Relaxed structures from a DFT study of a neutral Si atom on Ga's site in clean GaN(10-10), strained by +3.0% in its plane

They can include metastable forms and reference structures, such as a clean host or a free molecule. Learned potentials proposed many of the starting structures, and made any amorphous part.

A slab (Ga79H16N80Si, net moment 1 μB), relaxed in r2SCAN+rVV10 with the first 48 atoms held:
176
Lattice="13.0888 0 0 0 10.6586 0 0 0 25" pbc="T T F"
H 0 4.79 6
H 3.272 4.79 6
H 6.544 4.79 6
H 9.817 4.79 6
H 0 10.119 6
H 3.272 10.119 6
H 6.544 10.119 6
H 9.817 10.119 6
H 0 2.355 6.526
H 3.272 2.355 6.526
H 6.544 2.355 6.526
H 9.817 2.355 6.526
H 0 7.684 6.526
H 3.272 7.684 6.526
H 6.544 7.684 6.526
H 9.817 7.684 6.526
Ga 0 0 7.474
Ga 3.272 0 7.474
Ga 6.544 0 7.474
Ga 9.817 0 7.474
N 0 2.008 7.474
N 3.272 2.008 7.474
N 6.544 2.008 7.474
N 9.817 2.008 7.474
Ga 0 5.329 7.474
Ga 3.272 5.329 7.474
Ga 6.544 5.329 7.474
Ga 9.817 5.329 7.474
N 0 7.337 7.474
N 3.272 7.337 7.474
N 6.544 7.337 7.474
N 9.817 7.337 7.474
Ga 1.636 2.665 8.372
Ga 4.908 2.665 8.372
Ga 8.181 2.665 8.372
Ga 11.453 2.665 8.372
N 1.636 4.672 8.372
N 4.908 4.672 8.372
N 8.181 4.672 8.372
N 11.453 4.672 8.372
Ga 1.636 7.994 8.372
Ga 4.908 7.994 8.372
Ga 8.181 7.994 8.372
Ga 11.453 7.994 8.372
N 1.636 10.002 8.372
N 4.908 10.002 8.372
N 8.181 10.002 8.372
N 11.453 10.002 8.372
N 1.634 1.983 10.19
N 4.908 1.984 10.19
N 8.182 1.983 10.19
N 11.453 1.984 10.192
Ga 1.635 5.312 10.192
Ga 4.908 5.312 10.192
Ga 8.182 5.312 10.192
Ga 11.453 5.312 10.192
N 1.635 7.313 10.19
N 4.908 7.313 10.19
N 8.182 7.313 10.19
N 11.453 7.313 10.191
Ga 1.635 10.641 10.193
Ga 4.908 10.642 10.193
Ga 8.181 10.641 10.193
Ga 11.453 10.641 10.194
Ga 0 2.661 11.078
Ga 3.27 2.662 11.072
Ga 6.546 2.662 11.072
Ga 9.817 2.661 11.078
N -0.001 4.648 11.071
N 3.271 4.648 11.068
N 6.546 4.648 11.068
N 9.818 4.648 11.071
Ga 0 7.992 11.075
Ga 3.271 7.992 11.073
Ga 6.545 7.992 11.073
Ga 9.817 7.992 11.075
N 0 9.978 11.075
N 3.272 9.978 11.071
N 6.545 9.978 11.071
N 9.817 9.978 11.075
N 0.001 1.983 12.915
N 3.27 1.983 12.904
N 6.547 1.983 12.904
N 9.816 1.983 12.915
Ga 3.27 5.318 12.896
Ga 6.547 5.318 12.896
Ga 9.818 5.316 12.9
Ga 13.087 5.316 12.9
N 0 7.312 12.91
N 3.271 7.313 12.907
N 6.546 7.313 12.907
N 9.817 7.312 12.91
Ga 0 10.647 12.905
Ga 3.271 10.648 12.9
Ga 6.545 10.648 12.9
Ga 9.816 10.647 12.905
Ga 1.64 2.661 13.78
Ga 4.908 2.662 13.76
Ga 8.177 2.661 13.78
Ga 11.453 2.661 13.779
N 1.634 4.648 13.76
N 4.908 4.65 13.752
N 8.182 4.648 13.76
N 11.453 4.648 13.767
Ga 1.636 7.994 13.773
Ga 4.908 7.994 13.767
Ga 8.18 7.994 13.773
Ga 11.453 7.991 13.775
N 1.638 9.98 13.769
N 4.908 9.979 13.762
N 8.179 9.98 13.769
N 11.453 9.978 13.769
N 1.65 1.982 15.631
N 4.908 1.977 15.595
N 8.166 1.982 15.631
N 11.453 1.98 15.628
Ga 1.632 5.307 15.605
Ga 4.908 5.312 15.595
Ga 8.184 5.307 15.605
Ga 11.453 5.303 15.617
N 1.637 7.311 15.618
N 4.908 7.313 15.612
N 8.179 7.311 15.618
N 11.453 7.307 15.621
Ga 1.641 10.637 15.62
Ga 4.908 10.636 15.61
Ga 8.176 10.637 15.621
Ga 11.453 10.634 15.619
Ga 0.009 2.675 16.445
Ga 3.306 2.685 16.447
Ga 6.511 2.685 16.447
Ga 9.808 2.675 16.445
N 3.272 4.657 16.432
N 6.545 4.657 16.432
Ga 0.001 8.004 16.443
Ga 3.275 8.004 16.441
Ga 6.542 8.004 16.441
Ga 9.816 8.004 16.443
N 0.002 4.651 16.459
N 9.814 4.651 16.459
N 0.002 9.979 16.46
N 3.277 9.984 16.468
N 6.539 9.984 16.468
N 9.815 9.979 16.46
N 0.02 1.944 18.355
N 9.797 1.944 18.355
N 3.386 1.995 18.362
N 6.431 1.995 18.361
Ga 3.279 5.241 18.352
Ga 6.538 5.241 18.352
Ga 0.005 5.276 18.392
Ga 9.811 5.276 18.392
N 3.282 7.244 18.351
N 6.535 7.244 18.351
N 0.005 7.275 18.353
N 9.811 7.275 18.353
Ga 0.005 10.607 18.391
Ga 3.294 10.622 18.402
Ga 6.523 10.622 18.402
Ga 9.812 10.607 18.391
Ga 1.674 2.786 18.901
Ga 8.143 2.786 18.901
Ga 11.453 2.79 18.905
N 4.908 4.412 18.931
Ga 1.65 8.123 18.901
Ga 4.908 8.112 18.897
Ga 8.167 8.123 18.901
Ga 11.453 8.126 18.904
Si 4.908 2.718 19.117
N 1.648 4.597 19.084
N 8.169 4.597 19.084
N 11.453 4.603 19.088
N 1.65 9.94 19.083
N 4.908 9.916 19.101
N 8.166 9.94 19.083
N 11.453 9.939 19.092

A slab (Ga79H16N80Si, net moment 1 μB), relaxed in r2SCAN+rVV10 with the first 48 atoms held:
176
Lattice="13.0888 0 0 0 10.6586 0 0 0 25" pbc="T T F"
H 0 4.79 6
H 3.272 4.79 6
H 6.544 4.79 6
H 9.817 4.79 6
H 0 10.119 6
H 3.272 10.119 6
H 6.544 10.119 6
H 9.817 10.119 6
H 0 2.355 6.526
H 3.272 2.355 6.526
H 6.544 2.355 6.526
H 9.817 2.355 6.526
H 0 7.684 6.526
H 3.272 7.684 6.526
H 6.544 7.684 6.526
H 9.817 7.684 6.526
Ga 0 0 7.474
Ga 3.272 0 7.474
Ga 6.544 0 7.474
Ga 9.817 0 7.474
N 0 2.008 7.474
N 3.272 2.008 7.474
N 6.544 2.008 7.474
N 9.817 2.008 7.474
Ga 0 5.329 7.474
Ga 3.272 5.329 7.474
Ga 6.544 5.329 7.474
Ga 9.817 5.329 7.474
N 0 7.337 7.474
N 3.272 7.337 7.474
N 6.544 7.337 7.474
N 9.817 7.337 7.474
Ga 1.636 2.665 8.372
Ga 4.908 2.665 8.372
Ga 8.181 2.665 8.372
Ga 11.453 2.665 8.372
N 1.636 4.672 8.372
N 4.908 4.672 8.372
N 8.181 4.672 8.372
N 11.453 4.672 8.372
Ga 1.636 7.994 8.372
Ga 4.908 7.994 8.372
Ga 8.181 7.994 8.372
Ga 11.453 7.994 8.372
N 1.636 10.002 8.372
N 4.908 10.002 8.372
N 8.181 10.002 8.372
N 11.453 10.002 8.372
N 1.636 1.983 10.19
N 4.909 1.984 10.19
N 8.181 1.983 10.189
N 11.452 1.983 10.189
Ga 1.635 5.312 10.193
Ga 4.909 5.313 10.192
Ga 8.181 5.313 10.193
Ga 11.452 5.312 10.193
N 1.636 7.313 10.19
N 4.909 7.313 10.19
N 8.18 7.313 10.191
N 11.453 7.313 10.191
Ga 1.635 10.641 10.192
Ga 4.908 10.642 10.192
Ga 8.181 10.64 10.193
Ga 11.453 10.64 10.194
Ga 3.272 2.664 11.07
Ga 6.546 2.662 11.071
Ga 9.817 2.662 11.073
Ga 13.087 2.662 11.073
N -0.001 4.648 11.072
N 3.272 4.649 11.07
N 6.545 4.649 11.072
N 9.817 4.648 11.073
Ga -0.001 7.99 11.076
Ga 3.272 7.991 11.073
Ga 6.544 7.99 11.076
Ga 9.817 7.99 11.078
N 0.002 9.977 11.075
N 3.272 9.978 11.071
N 6.543 9.977 11.075
N 9.817 9.977 11.072
N 3.272 1.986 12.905
N 6.546 1.982 12.905
N 9.817 1.981 12.905
N 13.087 1.981 12.905
Ga 3.271 5.319 12.899
Ga 6.546 5.32 12.902
Ga 9.818 5.317 12.904
Ga 13.086 5.318 12.903
N 0 7.313 12.909
N 3.271 7.312 12.905
N 6.543 7.314 12.911
N 9.817 7.312 12.911
Ga 0 10.644 12.905
Ga 6.545 10.646 12.902
Ga 9.818 10.645 12.901
Ga 3.271 10.65 12.897
Ga 1.632 2.667 13.762
Ga 4.912 2.668 13.759
Ga 8.184 2.662 13.769
Ga 11.451 2.662 13.772
N 8.18 4.649 13.767
N 11.452 4.648 13.768
N 1.636 4.651 13.763
N 4.909 4.653 13.763
Ga 1.636 7.987 13.777
Ga 4.902 7.988 13.776
Ga 8.182 7.989 13.776
Ga 11.456 7.989 13.785
N 1.646 9.977 13.773
N 4.9 9.978 13.771
N 8.181 9.977 13.766
N 11.452 9.977 13.766
N 1.63 1.979 15.604
N 4.917 1.98 15.603
N 8.182 1.978 15.614
N 11.451 1.974 15.613
Ga 1.635 5.302 15.617
Ga 4.902 5.31 15.614
Ga 8.184 5.305 15.618
Ga 11.455 5.311 15.621
N 1.641 7.31 15.614
N 4.892 7.32 15.621
N 8.18 7.307 15.624
N 11.459 7.309 15.624
Ga 1.616 10.641 15.61
Ga 4.922 10.642 15.603
Ga 8.189 10.632 15.614
Ga 11.452 10.626 15.618
Ga 3.272 2.666 16.401
Ga 6.55 2.685 16.429
Ga 9.82 2.674 16.442
Ga 13.082 2.683 16.435
Ga 6.539 7.993 16.437
N 0.001 9.968 16.445
N 6.544 9.972 16.446
N 3.273 4.632 16.454
N 9.817 4.649 16.464
N 0.001 4.652 16.46
N 6.541 4.659 16.46
Ga 0.024 7.987 16.492
Ga 3.24 7.981 16.493
Ga 9.825 7.997 16.451
N 3.275 10.037 16.526
N 9.816 9.976 16.468
N 3.28 1.778 18.303
N 6.551 1.935 18.328
N 9.817 1.943 18.35
N 13.079 1.924 18.326
N 3.272 7.259 18.338
Si 3.252 10.579 18.267
Ga 6.524 10.618 18.345
Ga 0.018 5.294 18.408
Ga 3.269 5.276 18.396
Ga 6.526 5.27 18.4
Ga 9.82 5.284 18.4
N 0.024 7.288 18.355
N 6.522 7.291 18.368
N 9.812 7.281 18.36
Ga 0.04 10.592 18.353
Ga 9.825 10.605 18.401
Ga 1.643 2.721 18.866
Ga 4.896 2.735 18.871
Ga 8.183 2.797 18.9
Ga 11.46 2.795 18.902
Ga 4.865 8.133 18.864
Ga 8.176 8.128 18.907
Ga 11.479 8.112 18.908
N 1.783 9.995 18.916
N 4.764 9.989 18.922
N 1.653 4.528 19.054
N 4.892 4.542 19.071
N 8.173 4.609 19.091
N 11.461 4.605 19.092
N 8.149 9.944 19.087
N 11.484 9.933 19.082
Ga 1.669 8.088 19.292

A slab (Ga79H16N80Si, net moment 1 μB), relaxed in r2SCAN+rVV10 with the first 48 atoms held:
176
Lattice="13.0888 0 0 0 10.6586 0 0 0 25" pbc="T T F"
H 0 4.79 6
H 3.272 4.79 6
H 6.544 4.79 6
H 9.817 4.79 6
H 0 10.119 6
H 3.272 10.119 6
H 6.544 10.119 6
H 9.817 10.119 6
H 0 2.355 6.526
H 3.272 2.355 6.526
H 6.544 2.355 6.526
H 9.817 2.355 6.526
H 0 7.684 6.526
H 3.272 7.684 6.526
H 6.544 7.684 6.526
H 9.817 7.684 6.526
Ga 0 0 7.474
Ga 3.272 0 7.474
Ga 6.544 0 7.474
Ga 9.817 0 7.474
N 0 2.008 7.474
N 3.272 2.008 7.474
N 6.544 2.008 7.474
N 9.817 2.008 7.474
Ga 0 5.329 7.474
Ga 3.272 5.329 7.474
Ga 6.544 5.329 7.474
Ga 9.817 5.329 7.474
N 0 7.337 7.474
N 3.272 7.337 7.474
N 6.544 7.337 7.474
N 9.817 7.337 7.474
Ga 1.636 2.665 8.372
Ga 4.908 2.665 8.372
Ga 8.181 2.665 8.372
Ga 11.453 2.665 8.372
N 1.636 4.672 8.372
N 4.908 4.672 8.372
N 8.181 4.672 8.372
N 11.453 4.672 8.372
Ga 1.636 7.994 8.372
Ga 4.908 7.994 8.372
Ga 8.181 7.994 8.372
Ga 11.453 7.994 8.372
N 1.636 10.002 8.372
N 4.908 10.002 8.372
N 8.181 10.002 8.372
N 11.453 10.002 8.372
N 1.636 1.984 10.19
N 4.909 1.983 10.19
N 8.181 1.983 10.189
N 11.452 1.983 10.189
Ga 1.636 5.313 10.193
Ga 4.909 5.312 10.193
Ga 8.181 5.312 10.193
Ga 11.452 5.312 10.193
N 1.636 7.313 10.19
N 4.909 7.313 10.19
N 8.181 7.313 10.191
N 11.453 7.313 10.191
Ga 1.636 10.641 10.192
Ga 4.909 10.641 10.192
Ga 8.18 10.64 10.194
Ga 11.453 10.64 10.193
Ga 3.272 2.663 11.07
Ga 6.546 2.662 11.073
Ga 9.816 2.662 11.073
Ga 13.087 2.662 11.071
N -0.001 4.649 11.072
N 3.272 4.649 11.07
N 6.545 4.648 11.072
N 9.817 4.648 11.073
Ga 0 7.99 11.076
Ga 3.273 7.991 11.073
Ga 6.545 7.99 11.077
Ga 9.816 7.99 11.078
N 0.002 9.977 11.074
N 3.272 9.978 11.071
N 6.543 9.977 11.075
N 9.817 9.977 11.072
N 3.272 1.985 12.904
N 6.546 1.981 12.905
N 9.816 1.981 12.905
N 13.087 1.982 12.904
Ga 3.274 5.319 12.899
Ga 6.547 5.318 12.903
Ga 9.815 5.317 12.904
Ga 13.087 5.319 12.902
N 0.001 7.314 12.911
N 3.273 7.312 12.905
N 6.544 7.312 12.909
N 9.816 7.312 12.911
Ga 0 10.645 12.903
Ga 3.274 10.65 12.897
Ga 6.545 10.644 12.905
Ga 9.815 10.645 12.901
Ga 1.632 2.668 13.759
Ga 4.913 2.666 13.762
Ga 8.182 2.662 13.772
Ga 11.45 2.662 13.77
N 8.181 4.647 13.768
N 11.453 4.648 13.767
N 1.636 4.652 13.763
N 4.908 4.65 13.763
Ga 1.643 7.987 13.777
Ga 4.908 7.986 13.777
Ga 8.177 7.988 13.786
Ga 11.451 7.989 13.777
N 1.645 9.978 13.77
N 4.899 9.977 13.773
N 8.181 9.977 13.766
N 11.453 9.977 13.766
N 1.627 1.979 15.603
N 4.915 1.978 15.604
N 8.183 1.974 15.613
N 11.451 1.977 15.614
Ga 1.642 5.309 15.615
Ga 4.909 5.301 15.617
Ga 8.178 5.31 15.621
Ga 11.449 5.304 15.619
N 1.653 7.319 15.621
N 4.903 7.309 15.614
N 8.174 7.308 15.624
N 11.453 7.306 15.624
Ga 1.622 10.642 15.603
Ga 4.928 10.64 15.61
Ga 8.181 10.625 15.618
Ga 11.444 10.631 15.614
Ga 3.272 2.665 16.401
Ga 6.551 2.682 16.436
Ga 9.814 2.673 16.442
Ga 13.083 2.685 16.429
Ga 0.006 7.992 16.437
N 0 9.971 16.445
N 6.544 9.967 16.444
N 3.271 4.631 16.454
N 9.816 4.648 16.464
N 0.003 4.658 16.459
N 6.543 4.651 16.46
Ga 3.304 7.98 16.493
Ga 6.52 7.986 16.493
Ga 9.808 7.997 16.451
N 3.27 10.036 16.525
N 9.818 9.975 16.467
N 3.264 1.777 18.303
N 6.555 1.922 18.326
N 9.816 1.942 18.35
N 13.082 1.934 18.328
N 3.273 7.258 18.338
Ga 0.021 10.617 18.345
Si 3.292 10.578 18.267
Ga 0.018 5.269 18.4
Ga 3.276 5.275 18.396
Ga 6.526 5.293 18.408
Ga 9.813 5.283 18.4
N 0.022 7.29 18.368
N 6.52 7.287 18.355
N 9.821 7.28 18.36
Ga 6.504 10.59 18.354
Ga 9.809 10.604 18.402
Ga 1.648 2.733 18.871
Ga 4.902 2.719 18.866
Ga 8.173 2.793 18.902
Ga 11.45 2.796 18.9
Ga 1.68 8.131 18.865
Ga 8.154 8.111 18.909
Ga 11.457 8.127 18.906
N 1.781 9.988 18.923
N 4.762 9.994 18.915
N 1.653 4.54 19.071
N 4.891 4.526 19.055
N 8.173 4.604 19.091
N 11.46 4.608 19.091
N 8.149 9.932 19.082
N 11.485 9.943 19.086
Ga 4.875 8.086 19.298

A slab (Ga79H16N80Si, net moment 1 μB), relaxed in r2SCAN+rVV10 with the first 48 atoms held:
176
Lattice="13.0888 0 0 0 10.6586 0 0 0 25" pbc="T T F"
H 0 4.79 6
H 3.272 4.79 6
H 6.544 4.79 6
H 9.817 4.79 6
H 0 10.119 6
H 3.272 10.119 6
H 6.544 10.119 6
H 9.817 10.119 6
H 0 2.355 6.526
H 3.272 2.355 6.526
H 6.544 2.355 6.526
H 9.817 2.355 6.526
H 0 7.684 6.526
H 3.272 7.684 6.526
H 6.544 7.684 6.526
H 9.817 7.684 6.526
Ga 0 0 7.474
Ga 3.272 0 7.474
Ga 6.544 0 7.474
Ga 9.817 0 7.474
N 0 2.008 7.474
N 3.272 2.008 7.474
N 6.544 2.008 7.474
N 9.817 2.008 7.474
Ga 0 5.329 7.474
Ga 3.272 5.329 7.474
Ga 6.544 5.329 7.474
Ga 9.817 5.329 7.474
N 0 7.337 7.474
N 3.272 7.337 7.474
N 6.544 7.337 7.474
N 9.817 7.337 7.474
Ga 1.636 2.665 8.372
Ga 4.908 2.665 8.372
Ga 8.181 2.665 8.372
Ga 11.453 2.665 8.372
N 1.636 4.672 8.372
N 4.908 4.672 8.372
N 8.181 4.672 8.372
N 11.453 4.672 8.372
Ga 1.636 7.994 8.372
Ga 4.908 7.994 8.372
Ga 8.181 7.994 8.372
Ga 11.453 7.994 8.372
N 1.636 10.002 8.372
N 4.908 10.002 8.372
N 8.181 10.002 8.372
N 11.453 10.002 8.372
N 1.635 1.983 10.189
N 4.909 1.983 10.19
N 8.179 1.984 10.195
N 11.456 1.984 10.195
Ga 1.634 5.312 10.191
Ga 4.909 5.312 10.191
Ga 8.181 5.311 10.192
Ga 11.453 5.311 10.193
N 1.635 7.313 10.189
N 4.908 7.313 10.189
N 8.18 7.313 10.19
N 11.453 7.313 10.19
Ga 1.635 10.641 10.192
Ga 4.909 10.641 10.192
Ga 8.181 10.642 10.193
Ga 11.453 10.641 10.194
Ga 0.004 2.661 11.084
Ga 3.271 2.662 11.065
Ga 6.541 2.661 11.08
Ga 9.818 2.663 11.079
N 0.001 4.647 11.072
N 3.272 4.648 11.067
N 6.544 4.647 11.07
N 9.816 4.648 11.07
Ga 0 7.992 11.075
Ga 3.271 7.992 11.07
Ga 6.544 7.993 11.073
Ga 9.817 7.992 11.075
N 0.001 9.979 11.074
N 3.272 9.977 11.068
N 6.543 9.979 11.072
N 9.817 9.978 11.071
N 0.018 1.983 12.928
N 3.27 1.978 12.894
N 6.529 1.983 12.924
N 9.819 1.984 12.913
Ga 3.27 5.322 12.892
Ga 6.547 5.32 12.897
Ga 9.818 5.317 12.9
Ga 13.087 5.318 12.901
N 0.002 7.313 12.908
N 3.271 7.314 12.903
N 6.542 7.314 12.906
N 9.816 7.312 12.907
Ga 0.001 10.644 12.906
Ga 3.271 10.642 12.895
Ga 6.544 10.644 12.902
Ga 9.819 10.647 12.902
Ga 1.657 2.671 13.773
Ga 4.885 2.672 13.762
Ga 8.179 2.665 13.773
Ga 11.461 2.664 13.786
N 1.639 4.648 13.757
N 4.906 4.65 13.751
N 8.178 4.65 13.76
N 11.453 4.65 13.76
Ga 1.637 7.982 13.778
Ga 4.906 7.982 13.774
Ga 8.181 7.991 13.771
Ga 11.452 7.992 13.774
N 1.639 9.98 13.768
N 4.906 9.979 13.765
N 8.18 9.978 13.76
N 11.453 9.978 13.762
N 8.161 1.979 15.613
N 11.481 1.983 15.62
Ga 1.633 5.262 15.617
Ga 4.905 5.263 15.608
Ga 8.181 5.303 15.612
Ga 11.455 5.299 15.614
N 1.646 7.27 15.616
N 4.898 7.269 15.613
N 8.176 7.309 15.614
N 11.454 7.307 15.614
Ga 1.651 10.623 15.62
Ga 4.887 10.628 15.612
Ga 8.179 10.632 15.61
Ga 11.46 10.64 15.614
N 1.774 2.026 15.664
N 4.773 2.032 15.651
Ga 6.528 2.678 16.444
Ga 9.825 2.671 16.441
N 3.275 4.451 16.416
N 0 4.643 16.449
N 9.814 4.648 16.45
Ga 0.005 7.998 16.441
Ga 3.271 7.98 16.437
Ga 6.534 7.997 16.435
Ga 9.818 8.007 16.439
N 3.274 9.949 16.439
N 0.011 9.985 16.446
N 6.53 9.987 16.442
Ga 0.041 2.679 16.506
Si 3.263 2.653 16.452
N 6.54 4.645 16.453
N 9.816 9.984 16.451
N 3.299 2.003 18.11
N 6.546 1.953 18.329
N 9.808 1.955 18.341
N 13.085 1.957 18.339
N 3.277 7.259 18.328
N 6.536 7.289 18.341
N 9.813 7.283 18.34
N 13.085 7.282 18.337
Ga 3.267 10.644 18.346
Ga 0.009 5.275 18.394
Ga 3.249 5.255 18.436
Ga 6.54 5.295 18.394
Ga 9.818 5.288 18.388
Ga 0 10.643 18.398
Ga 6.541 10.62 18.383
Ga 9.817 10.622 18.389
Ga 4.899 2.804 18.85
Ga 8.18 2.81 18.894
Ga 11.462 2.799 18.897
Ga 1.638 8.13 18.882
Ga 4.895 8.147 18.891
Ga 8.179 8.136 18.895
Ga 11.455 8.136 18.896
N 1.648 9.945 19.049
N 1.627 4.609 19.063
N 4.907 4.611 19.082
N 8.175 4.622 19.084
N 11.448 4.614 19.08
N 8.175 9.947 19.079
N 11.452 9.946 19.083
N 4.894 9.963 19.069
Ga 1.637 2.737 19.267

A slab (Ga79H16N80Si, net moment 1 μB), relaxed in r2SCAN+rVV10 with the first 48 atoms held:
176
Lattice="13.0888 0 0 0 10.6586 0 0 0 25" pbc="T T F"
H 0 4.79 6
H 3.272 4.79 6
H 6.544 4.79 6
H 9.817 4.79 6
H 0 10.119 6
H 3.272 10.119 6
H 6.544 10.119 6
H 9.817 10.119 6
H 0 2.355 6.526
H 3.272 2.355 6.526
H 6.544 2.355 6.526
H 9.817 2.355 6.526
H 0 7.684 6.526
H 3.272 7.684 6.526
H 6.544 7.684 6.526
H 9.817 7.684 6.526
Ga 0 0 7.474
Ga 3.272 0 7.474
Ga 6.544 0 7.474
Ga 9.817 0 7.474
N 0 2.008 7.474
N 3.272 2.008 7.474
N 6.544 2.008 7.474
N 9.817 2.008 7.474
Ga 0 5.329 7.474
Ga 3.272 5.329 7.474
Ga 6.544 5.329 7.474
Ga 9.817 5.329 7.474
N 0 7.337 7.474
N 3.272 7.337 7.474
N 6.544 7.337 7.474
N 9.817 7.337 7.474
Ga 1.636 2.665 8.372
Ga 4.908 2.665 8.372
Ga 8.181 2.665 8.372
Ga 11.453 2.665 8.372
N 1.636 4.672 8.372
N 4.908 4.672 8.372
N 8.181 4.672 8.372
N 11.453 4.672 8.372
Ga 1.636 7.994 8.372
Ga 4.908 7.994 8.372
Ga 8.181 7.994 8.372
Ga 11.453 7.994 8.372
N 1.636 10.002 8.372
N 4.908 10.002 8.372
N 8.181 10.002 8.372
N 11.453 10.002 8.372
N 1.635 1.983 10.19
N 4.91 1.983 10.189
N 8.177 1.985 10.196
N 11.455 1.985 10.195
Ga 1.635 5.313 10.191
Ga 4.91 5.313 10.191
Ga 8.18 5.311 10.193
Ga 11.452 5.312 10.192
N 1.636 7.313 10.19
N 4.909 7.313 10.19
N 8.18 7.313 10.191
N 11.453 7.313 10.19
Ga 1.636 10.642 10.191
Ga 4.91 10.641 10.192
Ga 8.18 10.642 10.194
Ga 11.452 10.642 10.193
Ga 0.003 2.662 11.08
Ga 3.274 2.663 11.065
Ga 6.54 2.661 11.084
Ga 9.815 2.663 11.079
N 0 4.648 11.07
N 3.273 4.649 11.067
N 6.544 4.648 11.072
N 9.817 4.649 11.071
Ga 0 7.993 11.073
Ga 3.273 7.992 11.07
Ga 6.544 7.992 11.075
Ga 9.816 7.992 11.075
N 0.001 9.98 11.072
N 3.272 9.977 11.068
N 6.543 9.98 11.074
N 9.816 9.979 11.071
N 0.015 1.984 12.924
N 3.274 1.978 12.894
N 6.527 1.983 12.928
N 9.814 1.985 12.913
Ga 3.274 5.323 12.892
Ga 6.547 5.319 12.901
Ga 9.816 5.317 12.9
Ga 13.087 5.32 12.897
N 0.002 7.314 12.906
N 3.273 7.315 12.903
N 6.543 7.314 12.908
N 9.817 7.312 12.907
Ga 0.001 10.644 12.902
Ga 3.274 10.642 12.895
Ga 6.544 10.644 12.905
Ga 9.815 10.648 12.902
Ga 1.659 2.673 13.762
Ga 4.887 2.671 13.773
Ga 8.172 2.665 13.786
Ga 11.454 2.665 13.773
N 4.905 4.649 13.757
N 1.638 4.65 13.751
N 8.18 4.65 13.76
N 11.455 4.65 13.76
Ga 1.639 7.983 13.774
Ga 4.907 7.983 13.778
Ga 8.181 7.992 13.774
Ga 11.452 7.992 13.771
N 1.639 9.98 13.765
N 4.905 9.98 13.768
N 8.18 9.979 13.762
N 11.453 9.978 13.76
N 8.152 1.983 15.62
N 11.473 1.979 15.613
Ga 1.639 5.264 15.607
Ga 4.912 5.263 15.617
Ga 8.179 5.3 15.614
Ga 11.452 5.304 15.611
N 1.646 7.27 15.613
N 4.899 7.271 15.616
N 8.179 7.308 15.614
N 11.458 7.31 15.614
Ga 1.657 10.628 15.612
Ga 4.893 10.624 15.619
Ga 8.174 10.641 15.614
Ga 11.455 10.633 15.61
N 1.771 2.033 15.65
N 4.77 2.027 15.664
Ga 0.017 2.679 16.443
Ga 9.809 2.672 16.441
N 3.269 4.452 16.417
N 6.545 4.644 16.449
Ga 0.01 7.997 16.435
Ga 3.273 7.981 16.437
Ga 6.539 7.999 16.441
Ga 9.816 8.008 16.438
N 3.27 9.95 16.439
N 0.015 9.987 16.442
N 6.533 9.986 16.446
Si 3.281 2.654 16.452
Ga 6.504 2.68 16.506
N 0.004 4.645 16.453
N 9.82 4.649 16.45
N 9.817 9.985 16.451
N 3.244 2.004 18.109
N -0.001 1.954 18.33
N 6.548 1.958 18.34
N 9.825 1.956 18.341
N 0.009 7.29 18.341
N 3.267 7.26 18.328
N 6.547 7.283 18.337
N 9.82 7.284 18.34
Ga 3.277 10.646 18.345
Ga 0.004 5.296 18.394
Ga 3.296 5.256 18.434
Ga 6.535 5.276 18.394
Ga 9.815 5.289 18.388
Ga 0.003 10.621 18.383
Ga 6.544 10.644 18.397
Ga 9.816 10.623 18.388
Ga 1.644 2.806 18.851
Ga 8.172 2.8 18.897
Ga 11.453 2.811 18.894
Ga 1.65 8.148 18.89
Ga 4.906 8.131 18.882
Ga 8.178 8.137 18.896
Ga 11.454 8.137 18.894
N 4.896 9.946 19.049
N 1.638 4.611 19.083
N 4.917 4.611 19.065
N 8.185 4.615 19.08
N 11.458 4.622 19.084
N 8.181 9.946 19.082
N 11.458 9.948 19.079
N 1.65 9.964 19.069
Ga 4.909 2.739 19.264
